Relaxed crystal structures

ThP7 (P212121), relaxed in r2SCAN:
{"group": "P2_12_12_1", "cell": {"a": 5.678, "b": 10.26, "c": 10.45}, "sites": [["Th", "4a", 0.1367, 0.0125, 0.3305], ["P", "4a", 0.0108, 0.7573, 0.4994], ["P", "4a", 0.0482, 0.7659, 0.7135], ["P", "4a", 0.0545, 0.0516, 0.0505], ["P", "4a", 0.1371, 0.5587, 0.7414], ["P", "4a", 0.1812, 0.7472, 0.2042], ["P", "4a", 0.2089, 0.5514, 0.9488], ["P", "4a", 0.232, 0.2421, 0.5006]]}

Th3P4 (I-43d), relaxed in r2SCAN:
{"group": "I-43d", "cell": {"a": 8.674}, "sites": [["Th", "12a", 0.375, 0, 0.25], ["P", "16c", 0.0781, 0.0781, 0.0781]]}

ThPa4P5 (I4/m), relaxed in r2SCAN:
{"group": "I4/m", "cell": {"a": 8.956, "c": 5.67}, "sites": [["Th", "2a", 0, 0, 0], ["Pa", "8h", 0.2006, 0.3977, 0], ["P", "2b", 0, 0, 0.5], ["P", "8h", 0.3065, 0.1015, 0]]}

ThPa2Hf2P5 (R-3m), relaxed in r2SCAN:
{"group": "R-3m", "cell": {"a": 3.875, "c": 48.034}, "sites": [["Th", "3a", 0, 0, 0], ["Hf", "6c", 0, 0, 0.4004], ["Pa", "6c", 0, 0, 0.2011], ["P", "6c", 0, 0, 0.0971], ["P", "6c", 0, 0, 0.2957], ["P", "3b", 0, 0, 0.5]]}

Pa3P4 (I-43d), relaxed in r2SCAN:
{"group": "I-43d", "cell": {"a": 8.292}, "sites": [["Pa", "12a", 0.375, 0, 0.25], ["P", "16c", 0.0788, 0.0788, 0.0788]]}

ThPa2Hf2P5 (R3m), relaxed in r2SCAN:
{"group": "R3m", "cell": {"a": 3.883, "c": 47.866}, "sites": [["Th", "3a", 0, 0, 0], ["P", "3a", 0, 0, 0.7051], ["Hf", "3a", 0, 0, 0.4018], ["P", "3a", 0, 0, 0.0981], ["Pa", "3a", 0, 0, 0.7996], ["P", "3a", 0, 0, 0.5006], ["Hf", "3a", 0, 0, 0.1968], ["P", "3a", 0, 0, 0.8932], ["Pa", "3a", 0, 0, 0.5944], ["P", "3a", 0, 0, 0.2956]]}

ThPa2Hf2P5 (P63/mmc), relaxed in r2SCAN:
{"group": "P6_3/mmc", "cell": {"a": 3.838, "c": 32.996}, "sites": [["Th", "2a", 0, 0, 0], ["P", "4f", "1/3", "2/3", 0.0565], ["Pa", "4f", "1/3", "2/3", 0.6075], ["P", "4e", 0, 0, 0.1596], ["Hf", "4f", "1/3", "2/3", 0.2012], ["P", "2d", "1/3", "2/3", 0.75]]}
